Relaxed structures from a DFT study of AlH3(NEtMe2) adsorbed on bare Cu(111)

They can include metastable forms and reference structures, such as a clean host or a free molecule. Learned potentials proposed many of the starting structures, and made any amorphous part.

A slab (AlC4Cu64H14N), relaxed in r2SCAN+rVV10 with the first 32 atoms held:
84
Lattice="10.07 0 0 -5.035 8.7209 0 0 0 27" pbc="T T F"
Cu 0 1.454 5
Cu 2.518 1.454 5
Cu 5.035 1.454 5
Cu 7.553 1.454 5
Cu -1.259 3.634 5
Cu 1.259 3.634 5
Cu 3.776 3.634 5
Cu 6.294 3.634 5
Cu -2.518 5.814 5
Cu 0 5.814 5
Cu 2.518 5.814 5
Cu 5.035 5.814 5
Cu -3.776 7.994 5
Cu -1.259 7.994 5
Cu 1.259 7.994 5
Cu 3.776 7.994 5
Cu 1.259 0.727 7.056
Cu 3.776 0.727 7.056
Cu 6.294 0.727 7.056
Cu 8.811 0.727 7.056
Cu 0 2.907 7.056
Cu 2.518 2.907 7.056
Cu 5.035 2.907 7.056
Cu 7.553 2.907 7.056
Cu -1.259 5.087 7.056
Cu 1.259 5.087 7.056
Cu 3.776 5.087 7.056
Cu 6.294 5.087 7.056
Cu -2.518 7.267 7.056
Cu 0 7.267 7.056
Cu 2.518 7.267 7.056
Cu 5.035 7.267 7.056
Cu 2.481 0.015 9.092
Cu 5 0.015 9.108
Cu 7.517 0.02 9.095
Cu 10.03 0.02 9.089
Cu 1.219 2.199 9.085
Cu 3.741 2.2 9.094
Cu 6.263 2.203 9.108
Cu 8.771 2.209 9.108
Cu -0.056 4.392 9.138
Cu 2.481 4.385 9.085
Cu 5.003 4.384 9.092
Cu 7.527 4.372 9.116
Cu -1.282 6.556 9.115
Cu 1.213 6.561 9.108
Cu 3.739 6.564 9.09
Cu 6.257 6.561 9.087
Cu -0.037 1.457 11.113
Cu 2.474 1.477 11.123
Cu 4.981 1.484 11.14
Cu 7.491 1.463 11.131
Cu 1.24 3.644 11.08
Cu 3.733 3.659 11.124
Cu 6.213 3.659 11.13
Cu 2.495 5.843 11.113
Cu 4.984 5.844 11.128
Cu -2.592 5.856 11.118
Cu -3.828 8.023 11.127
Cu 1.219 8.042 11.131
Cu 3.732 8.019 11.128
Cu -1.321 8.05 11.13
Cu -1.327 3.623 11.213
Cu -0.026 5.878 11.213
H -1.448 3.312 12.778
H 0.182 6.141 12.777
Al -1.081 4.984 13.253
H 0.981 2.801 13.544
H 1.859 4.325 13.57
C 1.35 3.593 14.206
H -2.188 5.62 14.208
H 3.144 2.554 14.628
N 0.146 4.277 14.76
H -0.889 2.458 14.983
H 1.173 6.1 14.992
C 2.333 3.007 15.202
C -0.665 3.346 15.574
C 0.531 5.445 15.581
H 1.889 2.223 15.816
H -1.597 3.84 15.847
H 2.774 3.764 15.852
H -0.371 5.988 15.864
H -0.129 3.058 16.481
H 1.059 5.127 16.483

A slab (AlC4Cu64H14N), relaxed in r2SCAN+rVV10 with the first 32 atoms held:
84
Lattice="10.07 0 0 -5.035 8.7209 0 0 0 27" pbc="T T F"
Cu 0 1.454 5
Cu 2.518 1.454 5
Cu 5.035 1.454 5
Cu 7.553 1.454 5
Cu -1.259 3.634 5
Cu 1.259 3.634 5
Cu 3.776 3.634 5
Cu 6.294 3.634 5
Cu -2.518 5.814 5
Cu 0 5.814 5
Cu 2.518 5.814 5
Cu 5.035 5.814 5
Cu -3.776 7.994 5
Cu -1.259 7.994 5
Cu 1.259 7.994 5
Cu 3.776 7.994 5
Cu 1.259 0.727 7.056
Cu 3.776 0.727 7.056
Cu 6.294 0.727 7.056
Cu 8.811 0.727 7.056
Cu 0 2.907 7.056
Cu 2.518 2.907 7.056
Cu 5.035 2.907 7.056
Cu 7.553 2.907 7.056
Cu -1.259 5.087 7.056
Cu 1.259 5.087 7.056
Cu 3.776 5.087 7.056
Cu 6.294 5.087 7.056
Cu -2.518 7.267 7.056
Cu 0 7.267 7.056
Cu 2.518 7.267 7.056
Cu 5.035 7.267 7.056
Cu 2.475 0.017 9.084
Cu 4.998 0.016 9.101
Cu 7.52 0.018 9.087
Cu 10.033 0.019 9.086
Cu 1.222 2.21 9.1
Cu 3.738 2.202 9.098
Cu 6.262 2.204 9.102
Cu 8.772 2.204 9.096
Cu 2.474 4.378 9.1
Cu 4.998 4.389 9.084
Cu 7.521 4.378 9.096
Cu -1.286 6.556 9.106
Cu 1.216 6.561 9.104
Cu 3.741 6.564 9.086
Cu 6.254 6.564 9.084
Cu -0.039 4.384 9.188
Cu -0.05 1.446 11.102
Cu 2.486 1.45 11.12
Cu 4.984 1.482 11.142
Cu 7.48 1.453 11.119
Cu 3.761 3.662 11.121
Cu 6.205 3.661 11.122
Cu 4.985 5.85 11.131
Cu -2.6 5.863 11.102
Cu 2.5 5.864 11.101
Cu -3.831 8.021 11.133
Cu 3.729 8.023 11.129
Cu -1.325 8.056 11.124
Cu 1.221 8.055 11.121
Cu -1.399 3.613 11.161
Cu 1.296 3.61 11.178
Cu -0.051 5.944 11.194
H -1.579 3.498 12.778
H 1.45 3.592 12.831
H 0.028 6.053 12.868
Al -0.081 4.355 12.985
H -2.127 5.998 14.103
H -0.674 2.068 14.697
H 1.059 2.394 14.873
N -0.18 4.103 14.973
H 7.847 3.717 15.09
C 0.067 2.662 15.235
H 1.847 4.599 15.214
C -2.012 5.849 15.179
H 0.734 5.959 15.405
C -1.534 4.45 15.513
C 0.882 4.904 15.621
H -2.995 5.992 15.629
H -1.352 6.626 15.565
H -0.007 2.465 16.308
H -1.496 4.293 16.599
H 0.869 4.737 16.703

A slab (AlC4Cu64H14N), relaxed in r2SCAN+rVV10 with the first 32 atoms held:
84
Lattice="10.07 0 0 -5.035 8.7209 0 0 0 27" pbc="T T F"
Cu 0 1.454 5
Cu 2.518 1.454 5
Cu 5.035 1.454 5
Cu 7.553 1.454 5
Cu -1.259 3.634 5
Cu 1.259 3.634 5
Cu 3.776 3.634 5
Cu 6.294 3.634 5
Cu -2.518 5.814 5
Cu 0 5.814 5
Cu 2.518 5.814 5
Cu 5.035 5.814 5
Cu -3.776 7.994 5
Cu -1.259 7.994 5
Cu 1.259 7.994 5
Cu 3.776 7.994 5
Cu 1.259 0.727 7.056
Cu 3.776 0.727 7.056
Cu 6.294 0.727 7.056
Cu 8.811 0.727 7.056
Cu 0 2.907 7.056
Cu 2.518 2.907 7.056
Cu 5.035 2.907 7.056
Cu 7.553 2.907 7.056
Cu -1.259 5.087 7.056
Cu 1.259 5.087 7.056
Cu 3.776 5.087 7.056
Cu 6.294 5.087 7.056
Cu -2.518 7.267 7.056
Cu 0 7.267 7.056
Cu 2.518 7.267 7.056
Cu 5.035 7.267 7.056
Cu 2.483 0.022 9.083
Cu 4.994 0.021 9.08
Cu 7.513 0.02 9.091
Cu 10.036 0.018 9.095
Cu 1.226 2.203 9.098
Cu 3.737 2.204 9.098
Cu 6.254 2.201 9.092
Cu 8.774 2.202 9.099
Cu -0.035 4.385 9.094
Cu 2.49 4.389 9.143
Cu 4.986 4.386 9.128
Cu 7.513 4.385 9.093
Cu -1.295 6.567 9.081
Cu 1.226 6.559 9.104
Cu 3.735 6.551 9.132
Cu 6.259 6.566 9.085
Cu -0.058 1.486 11.14
Cu 2.448 1.458 11.117
Cu 5 1.454 11.119
Cu 7.505 1.487 11.142
Cu 1.166 3.642 11.114
Cu 6.277 3.641 11.11
Cu -1.312 3.658 11.142
Cu -2.533 5.846 11.117
Cu -0.085 5.843 11.12
Cu 5.066 5.891 11.141
Cu -1.31 8.026 11.121
Cu -3.813 8.055 11.114
Cu 1.192 8.056 11.119
Cu 3.721 8.072 11.106
Cu 3.727 3.571 11.183
Cu 2.385 5.893 11.197
H 5.275 6.034 12.744
H 3.665 3.431 12.842
H 2.284 5.909 12.885
Al 3.796 5.138 12.989
H 3.555 7.771 14.015
H 6.105 4.468 14.627
H 4.916 3.183 14.905
N 4.134 5.145 14.966
H 5.555 6.668 14.991
C 3.646 7.633 15.095
C 5.233 4.178 15.215
H 2.639 3.708 15.304
C 4.579 6.493 15.447
H 2.098 5.381 15.48
H 2.645 7.509 15.51
H 4.064 8.557 15.498
C 2.917 4.694 15.676
H 5.487 4.175 16.279
H 4.72 6.416 16.532
H 3.111 4.639 16.752

A slab (AlC4Cu64H14N), relaxed in r2SCAN+rVV10 with the first 32 atoms held:
84
Lattice="10.07 0 0 -5.035 8.7209 0 0 0 27" pbc="T T F"
Cu 0 1.454 5
Cu 2.518 1.454 5
Cu 5.035 1.454 5
Cu 7.553 1.454 5
Cu -1.259 3.634 5
Cu 1.259 3.634 5
Cu 3.776 3.634 5
Cu 6.294 3.634 5
Cu -2.518 5.814 5
Cu 0 5.814 5
Cu 2.518 5.814 5
Cu 5.035 5.814 5
Cu -3.776 7.994 5
Cu -1.259 7.994 5
Cu 1.259 7.994 5
Cu 3.776 7.994 5
Cu 1.259 0.727 7.056
Cu 3.776 0.727 7.056
Cu 6.294 0.727 7.056
Cu 8.811 0.727 7.056
Cu 0 2.907 7.056
Cu 2.518 2.907 7.056
Cu 5.035 2.907 7.056
Cu 7.553 2.907 7.056
Cu -1.259 5.087 7.056
Cu 1.259 5.087 7.056
Cu 3.776 5.087 7.056
Cu 6.294 5.087 7.056
Cu -2.518 7.267 7.056
Cu 0 7.267 7.056
Cu 2.518 7.267 7.056
Cu 5.035 7.267 7.056
Cu 2.477 0.02 9.091
Cu 4.996 0.017 9.098
Cu 7.515 0.02 9.092
Cu 10.033 0.023 9.089
Cu 1.219 2.211 9.106
Cu 3.736 2.201 9.098
Cu 6.259 2.204 9.101
Cu 8.774 2.199 9.092
Cu -0.025 4.39 9.145
Cu 2.469 4.373 9.104
Cu 4.997 4.384 9.091
Cu 7.519 4.385 9.091
Cu -1.289 6.557 9.107
Cu 1.205 6.558 9.107
Cu 3.742 6.565 9.083
Cu 6.258 6.564 9.088
Cu -0.067 1.461 11.118
Cu 2.478 1.463 11.126
Cu 4.991 1.485 11.138
Cu 7.497 1.479 11.135
Cu -1.338 3.644 11.118
Cu 3.753 3.66 11.115
Cu 6.239 3.661 11.132
Cu -2.598 5.839 11.12
Cu 4.986 5.845 11.122
Cu 2.491 5.861 11.084
Cu -3.833 8.022 11.125
Cu -1.318 8.047 11.126
Cu 1.217 8.048 11.119
Cu 3.726 8.026 11.125
Cu 1.235 3.634 11.204
Cu -0.07 5.882 11.209
H 1.489 3.435 12.762
H -0.219 6.167 12.767
Al 0.19 4.519 13.259
H 2.601 6.501 13.596
H 3.25 4.89 13.908
H -0.912 3.863 14.206
C 2.705 5.72 14.354
H 0.621 7.251 14.572
H 1.479 2.413 14.797
N 1.361 5.285 14.79
H 3.092 3.07 15.087
H 3.265 6.12 15.206
C 0.645 6.467 15.327
C 2.094 2.959 15.512
H -0.377 6.184 15.583
C 1.47 4.285 15.898
H 1.158 6.836 16.221
H 0.454 4.123 16.263
H 2.182 2.348 16.411
H 2.046 4.761 16.702

A slab (AlC4Cu64H14N), relaxed in r2SCAN+rVV10 with the first 32 atoms held:
84
Lattice="10.07 0 0 -5.035 8.7209 0 0 0 27" pbc="T T F"
Cu 0 1.454 5
Cu 2.518 1.454 5
Cu 5.035 1.454 5
Cu 7.553 1.454 5
Cu -1.259 3.634 5
Cu 1.259 3.634 5
Cu 3.776 3.634 5
Cu 6.294 3.634 5
Cu -2.518 5.814 5
Cu 0 5.814 5
Cu 2.518 5.814 5
Cu 5.035 5.814 5
Cu -3.776 7.994 5
Cu -1.259 7.994 5
Cu 1.259 7.994 5
Cu 3.776 7.994 5
Cu 1.259 0.727 7.056
Cu 3.776 0.727 7.056
Cu 6.294 0.727 7.056
Cu 8.811 0.727 7.056
Cu 0 2.907 7.056
Cu 2.518 2.907 7.056
Cu 5.035 2.907 7.056
Cu 7.553 2.907 7.056
Cu -1.259 5.087 7.056
Cu 1.259 5.087 7.056
Cu 3.776 5.087 7.056
Cu 6.294 5.087 7.056
Cu -2.518 7.267 7.056
Cu 0 7.267 7.056
Cu 2.518 7.267 7.056
Cu 5.035 7.267 7.056
Cu 2.499 0.012 9.094
Cu 4.979 0.019 9.098
Cu 7.514 0.027 9.093
Cu 10.048 0.015 9.099
Cu 1.223 2.196 9.092
Cu 3.747 2.197 9.104
Cu 6.258 2.195 9.101
Cu 8.776 2.201 9.09
Cu -0.035 4.389 9.114
Cu 2.48 4.381 9.107
Cu 5.002 4.378 9.101
Cu 7.516 4.392 9.112
Cu -1.273 6.551 9.119
Cu 1.215 6.554 9.111
Cu 3.743 6.565 9.091
Cu 6.262 6.561 9.078
Cu -0.053 1.48 11.129
Cu 2.47 1.497 11.122
Cu 7.506 1.492 11.135
Cu -1.325 3.645 11.121
Cu 1.229 3.627 11.133
Cu 3.74 3.656 11.146
Cu 6.239 3.658 11.139
Cu -2.594 5.839 11.138
Cu 2.504 5.846 11.124
Cu 4.975 5.835 11.122
Cu -3.843 8.032 11.147
Cu 3.723 8.028 11.123
Cu 1.204 8.062 11.108
Cu 4.982 1.489 11.151
Cu -0.002 5.776 11.22
Cu -1.291 8.039 11.227
H -2.585 7.342 12.052
H 0.222 5.476 12.796
Al 0.015 7.202 13.192
H -2.339 5.202 13.849
H -3.188 6.74 14.004
H 3.507 0.706 14.055
H 1.14 7.794 14.165
H 1.927 0.098 14.541
C -2.511 6.057 14.507
N -1.219 6.718 14.797
C 2.92 0.359 14.909
H -0.294 4.835 15.027
H -2.962 5.712 15.443
H 2.811 1.2 15.596
C -0.405 5.762 15.589
C -1.434 7.939 15.636
H 0.578 6.191 15.776
H -0.444 8.252 15.973
H -0.908 5.554 16.539
H -2.011 7.631 16.517

The free adsorbate (AlC4H14N), relaxed in r2SCAN+rVV10:
20
AlC4H14N
Al -1.469 0.852 -1.537
H -2.654 1.531 -0.698
H -1.803 -0.53 -2.274
H -0.438 1.839 -2.264
C 1.888 -1.083 0.375
C 0.882 -0.504 -0.605
N -0.303 0.173 -0.002
C 0.094 1.333 0.82
C -1.11 -0.762 0.806
H 2.697 -1.545 -0.192
H 1.453 -1.856 1.008
H 2.333 -0.319 1.013
H 1.359 0.238 -1.249
H 0.486 -1.287 -1.255
H 0.712 2 0.219
H -0.807 1.866 1.123
H 0.643 1.021 1.711
H -2.024 -0.254 1.112
H -0.567 -1.089 1.696
H -1.373 -1.624 0.195

A slab (AlC4Cu64H14N), relaxed in rev-vdW-DF2 with the first 32 atoms held:
84
Lattice="10.204 0 0 -5.102 8.8369 0 0 0 27.3591" pbc="T T F"
Cu 0 1.473 5.066
Cu 2.551 1.473 5.066
Cu 5.102 1.473 5.066
Cu 7.653 1.473 5.066
Cu -1.276 3.682 5.066
Cu 1.276 3.682 5.066
Cu 3.826 3.682 5.066
Cu 6.378 3.682 5.066
Cu -2.551 5.891 5.066
Cu 0 5.891 5.066
Cu 2.551 5.891 5.066
Cu 5.102 5.891 5.066
Cu -3.826 8.1 5.066
Cu -1.276 8.1 5.066
Cu 1.276 8.1 5.066
Cu 3.826 8.1 5.066
Cu 1.276 0.737 7.15
Cu 3.826 0.737 7.15
Cu 6.378 0.737 7.15
Cu 8.928 0.737 7.15
Cu 0 2.946 7.15
Cu 2.551 2.946 7.15
Cu 5.102 2.946 7.15
Cu 7.653 2.946 7.15
Cu -1.276 5.155 7.15
Cu 1.276 5.155 7.15
Cu 3.826 5.155 7.15
Cu 6.378 5.155 7.15
Cu -2.551 7.364 7.15
Cu 0 7.364 7.15
Cu 2.552 7.364 7.15
Cu 5.102 7.364 7.15
Cu 2.515 0.015 9.209
Cu 5.068 0.015 9.224
Cu 7.62 0.019 9.211
Cu 10.166 0.019 9.207
Cu 1.237 2.225 9.2
Cu 3.793 2.228 9.213
Cu 6.348 2.231 9.224
Cu 8.89 2.239 9.228
Cu 2.518 4.444 9.2
Cu 5.071 4.442 9.209
Cu 7.63 4.429 9.236
Cu -1.296 6.642 9.236
Cu 1.231 6.646 9.228
Cu 6.343 6.648 9.205
Cu 3.791 6.651 9.208
Cu -0.056 4.451 9.256
Cu 1.264 3.689 11.215
Cu -0.032 1.474 11.26
Cu 2.51 1.495 11.273
Cu 5.051 1.502 11.289
Cu 7.594 1.48 11.274
Cu 3.787 3.706 11.273
Cu 6.299 3.704 11.275
Cu -2.622 5.933 11.263
Cu 2.534 5.918 11.26
Cu 5.055 5.919 11.276
Cu -3.874 8.127 11.276
Cu 1.24 8.148 11.274
Cu 3.786 8.124 11.278
Cu -1.334 8.157 11.275
Cu -1.339 3.67 11.359
Cu -0.022 5.952 11.36
H -1.429 3.39 12.957
H 0.175 6.166 12.959
Al -1.099 5.051 13.439
H 0.963 2.84 13.77
H 1.847 4.374 13.776
C 1.336 3.644 14.427
H -2.217 5.696 14.384
H 3.14 2.601 14.859
N 0.129 4.338 14.978
H -0.937 2.522 15.19
H 1.163 6.17 15.201
C 2.325 3.069 15.431
C -0.699 3.412 15.789
C 0.514 5.515 15.796
H 1.881 2.29 16.066
H 2.776 3.84 16.073
H -1.633 3.919 16.064
H -0.395 6.066 16.074
H -0.168 3.108 16.705
H 1.042 5.203 16.71

A slab (AlC4Cu64H14N), relaxed in vdW-DF2 with the first 32 atoms held:
84
Lattice="10.6168 0 0 -5.3084 9.1944 0 0 0 28.4661" pbc="T T F"
Cu 0 1.533 5.271
Cu 2.655 1.533 5.271
Cu 5.308 1.533 5.271
Cu 7.963 1.533 5.271
Cu -1.327 3.831 5.271
Cu 1.327 3.831 5.271
Cu 3.981 3.831 5.271
Cu 6.636 3.831 5.271
Cu -2.655 6.13 5.271
Cu 0 6.13 5.271
Cu 2.655 6.13 5.271
Cu 5.308 6.13 5.271
Cu -3.981 8.428 5.271
Cu -1.327 8.428 5.271
Cu 1.327 8.428 5.271
Cu 3.981 8.428 5.271
Cu 1.327 0.766 7.439
Cu 3.981 0.766 7.439
Cu 6.636 0.766 7.439
Cu 9.289 0.766 7.439
Cu 0 3.065 7.439
Cu 2.655 3.065 7.439
Cu 5.308 3.065 7.439
Cu 7.963 3.065 7.439
Cu -1.327 5.363 7.439
Cu 1.327 5.363 7.439
Cu 3.981 5.363 7.439
Cu 6.636 5.363 7.439
Cu -2.655 7.662 7.439
Cu 0 7.662 7.439
Cu 2.655 7.662 7.439
Cu 5.308 7.662 7.439
Cu 2.624 0.009 9.573
Cu 5.281 0.015 9.587
Cu 7.939 0.013 9.572
Cu 10.585 0.011 9.572
Cu 1.296 2.303 9.556
Cu 3.955 2.314 9.581
Cu 6.609 2.314 9.587
Cu 9.26 2.336 9.617
Cu 2.635 4.621 9.556
Cu 5.284 4.619 9.573
Cu 7.951 4.601 9.618
Cu -1.336 6.902 9.618
Cu 1.28 6.902 9.616
Cu 3.955 6.918 9.573
Cu 6.604 6.914 9.566
Cu -0.056 4.628 9.651
Cu 1.358 3.813 11.633
Cu -0.01 1.519 11.708
Cu 2.631 1.54 11.735
Cu 7.915 1.524 11.725
Cu 3.961 3.846 11.738
Cu 6.562 3.842 11.723
Cu 2.663 6.145 11.71
Cu 5.275 6.15 11.741
Cu -2.728 6.173 11.701
Cu -4.016 8.447 11.742
Cu 3.958 8.442 11.743
Cu -1.373 8.482 11.724
Cu 1.309 8.471 11.724
Cu 5.27 1.553 11.753
Cu -1.388 3.805 11.859
Cu -0.006 6.187 11.855
H -1.377 3.737 13.6
H 0.096 6.184 13.584
Al -1.006 5.184 14.292
H 1.873 4.242 14.355
H 0.886 2.797 14.53
C 1.394 3.587 15.086
H -2.102 5.862 15.206
H 3.159 2.421 15.372
N 0.299 4.416 15.75
H 1.516 6.158 15.816
C 2.462 2.976 16.005
H -0.913 2.714 16.143
H 3.036 3.734 16.54
C 0.882 5.587 16.494
H 2.041 2.273 16.727
C -0.519 3.571 16.69
H 0.068 6.222 16.845
H -1.348 4.167 17.069
H 1.47 5.253 17.351
H 0.087 3.221 17.528

The free adsorbate (AlC4H14N), relaxed in rev-vdW-DF2:
20
AlC4H14N
Al -2.019 -0.093 0.223
H -2.684 -0.744 -1.09
H -2.253 1.481 0.469
H -1.958 -1.041 1.518
C 0.949 0.286 1.896
C 0.825 0.797 0.47
N -0.045 -0.033 -0.422
C 0.472 -1.416 -0.545
C -0.055 0.599 -1.764
H 1.521 1.018 2.482
H 1.483 -0.671 1.953
H -0.035 0.162 2.367
H 0.383 1.804 0.47
H 1.823 0.866 -0.003
H 0.425 -1.919 0.426
H -0.159 -1.966 -1.254
H 1.514 -1.408 -0.912
H -0.692 0.012 -2.436
H 0.97 0.651 -2.17
H -0.466 1.614 -1.681

The free adsorbate (AlC4H14N), relaxed in vdW-DF2:
20
AlC4H14N
Al -2.056 -0.102 0.231
H -2.727 -0.732 -1.072
H -2.293 1.454 0.496
H -1.977 -1.053 1.506
C 0.955 0.301 1.922
C 0.839 0.804 0.478
N -0.049 -0.036 -0.428
C 0.485 -1.435 -0.559
C -0.052 0.607 -1.79
H 1.554 1.017 2.488
H 1.453 -0.667 1.983
H -0.022 0.218 2.397
H 0.411 1.807 0.47
H 1.833 0.856 0.015
H 0.437 -1.938 0.403
H -0.137 -1.979 -1.269
H 1.519 -1.419 -0.918
H -0.679 0.022 -2.459
H 0.967 0.66 -2.187
H -0.461 1.613 -1.707

A slab (AlC4Cu64H14N), relaxed in rev-vdW-DF2 with the first 32 atoms held:
84
Lattice="10.204 0 0 -5.102 8.8369 0 0 0 27.3591" pbc="T T F"
Cu 0 1.473 5.066
Cu 2.551 1.473 5.066
Cu 5.102 1.473 5.066
Cu 7.653 1.473 5.066
Cu -1.276 3.682 5.066
Cu 1.276 3.682 5.066
Cu 3.826 3.682 5.066
Cu 6.378 3.682 5.066
Cu -2.551 5.891 5.066
Cu 0 5.891 5.066
Cu 2.551 5.891 5.066
Cu 5.102 5.891 5.066
Cu -3.826 8.1 5.066
Cu -1.276 8.1 5.066
Cu 1.276 8.1 5.066
Cu 3.826 8.1 5.066
Cu 1.276 0.737 7.15
Cu 3.826 0.737 7.15
Cu 6.378 0.737 7.15
Cu 8.928 0.737 7.15
Cu 0 2.946 7.15
Cu 2.551 2.946 7.15
Cu 5.102 2.946 7.15
Cu 7.653 2.946 7.15
Cu -1.276 5.155 7.15
Cu 1.276 5.155 7.15
Cu 3.826 5.155 7.15
Cu 6.378 5.155 7.15
Cu -2.551 7.364 7.15
Cu 0 7.364 7.15
Cu 2.552 7.364 7.15
Cu 5.102 7.364 7.15
Cu 2.504 0.022 9.223
Cu 5.082 0.017 9.231
Cu 10.161 0.019 9.21
Cu 1.245 2.234 9.207
Cu 3.791 2.233 9.198
Cu 6.346 2.225 9.211
Cu 8.896 2.227 9.205
Cu -0.032 4.438 9.215
Cu 2.517 4.44 9.212
Cu 7.619 4.436 9.216
Cu 5.066 4.458 9.235
Cu 3.799 6.648 9.202
Cu -1.305 6.654 9.219
Cu 1.239 6.661 9.235
Cu 6.345 6.651 9.21
Cu 2.514 8.833 9.258
Cu -0.034 1.526 11.254
Cu 2.505 1.516 11.276
Cu 5.041 1.538 11.253
Cu 7.625 1.503 11.259
Cu -1.318 3.705 11.282
Cu 1.233 3.711 11.285
Cu 3.783 3.717 11.277
Cu 6.338 3.711 11.273
Cu -2.58 5.904 11.277
Cu -0.058 5.896 11.271
Cu 2.51 5.9 11.259
Cu 5.075 5.913 11.328
Cu -3.857 8.141 11.311
Cu -1.349 8.132 11.269
Cu 1.175 8.147 11.393
Cu 3.798 8.126 11.351
H 5.1 7.412 12.253
H 0.789 8.045 13.022
Al 2.46 7.657 13.38
H 8.03 1.914 13.615
H -0.223 0.615 14.041
H 5.58 1.247 14.082
H 2.621 6.384 14.337
H 5.981 2.946 14.355
C 7.656 1.647 14.622
C 6.167 1.924 14.719
N 8.06 0.219 14.858
C 9.546 0.177 14.95
H 4.779 7.97 15.038
H 8.212 2.269 15.348
H -0.323 0.748 15.833
H 5.791 1.86 15.75
H 1.301 8.487 16.067
C 2.393 8.566 16.141
H 2.801 7.572 16.355
H 7.758 0.426 16.955

A slab (AlC4Cu64H14N), relaxed in vdW-DF2 with the first 32 atoms held:
84
Lattice="10.6168 0 0 -5.3084 9.1944 0 0 0 28.4661" pbc="T T F"
Cu 0 1.533 5.271
Cu 2.655 1.533 5.271
Cu 5.308 1.533 5.271
Cu 7.963 1.533 5.271
Cu -1.327 3.831 5.271
Cu 1.327 3.831 5.271
Cu 3.981 3.831 5.271
Cu 6.636 3.831 5.271
Cu -2.655 6.13 5.271
Cu 0 6.13 5.271
Cu 2.655 6.13 5.271
Cu 5.308 6.13 5.271
Cu -3.981 8.428 5.271
Cu -1.327 8.428 5.271
Cu 1.327 8.428 5.271
Cu 3.981 8.428 5.271
Cu 1.327 0.766 7.439
Cu 3.981 0.766 7.439
Cu 6.636 0.766 7.439
Cu 9.289 0.766 7.439
Cu 0 3.065 7.439
Cu 2.655 3.065 7.439
Cu 5.308 3.065 7.439
Cu 7.963 3.065 7.439
Cu -1.327 5.363 7.439
Cu 1.327 5.363 7.439
Cu 3.981 5.363 7.439
Cu 6.636 5.363 7.439
Cu -2.655 7.662 7.439
Cu 0 7.662 7.439
Cu 2.655 7.662 7.439
Cu 5.308 7.662 7.439
Cu 2.601 0.017 9.593
Cu 5.307 0.008 9.618
Cu 10.568 0.012 9.593
Cu 1.304 2.323 9.574
Cu 3.948 2.32 9.56
Cu 6.609 2.308 9.574
Cu 9.261 2.31 9.569
Cu -0.025 4.609 9.576
Cu 2.625 4.618 9.581
Cu 5.276 4.64 9.608
Cu 7.933 4.608 9.579
Cu -1.353 6.919 9.58
Cu 1.295 6.933 9.618
Cu 3.958 6.918 9.581
Cu 6.609 6.916 9.574
Cu 2.628 9.176 9.642
Cu -0.019 1.594 11.702
Cu 2.618 1.569 11.737
Cu 5.248 1.599 11.701
Cu 7.945 1.558 11.704
Cu -1.359 3.844 11.74
Cu 6.606 3.85 11.728
Cu 3.946 3.862 11.737
Cu -2.66 6.124 11.726
Cu -0.055 6.118 11.718
Cu 2.616 6.126 11.71
Cu -1.401 8.452 11.712
Cu 1.297 3.856 11.75
Cu 5.303 6.126 11.792
Cu -3.989 8.471 11.783
Cu 1.217 8.465 11.928
Cu 3.934 8.464 11.893
H 5.348 7.681 12.648
H 0.967 8.384 13.717
Al 2.597 8.124 13.996
H 8.151 2.106 14.248
H -0.372 0.967 14.57
H 5.781 1.237 14.745
H 2.922 6.872 14.913
H 6.036 2.948 15.069
C 7.835 1.803 15.248
C 6.315 1.94 15.385
N 8.389 0.396 15.463
C 9.897 0.501 15.491
H 5.02 8.697 15.57
H 8.338 2.461 15.967
H -0.406 1.105 16.348
H 5.978 1.807 16.415
H 1.554 8.865 16.773
C 2.625 9.053 16.796
H 3.141 8.116 16.993
H 8.162 0.582 17.585
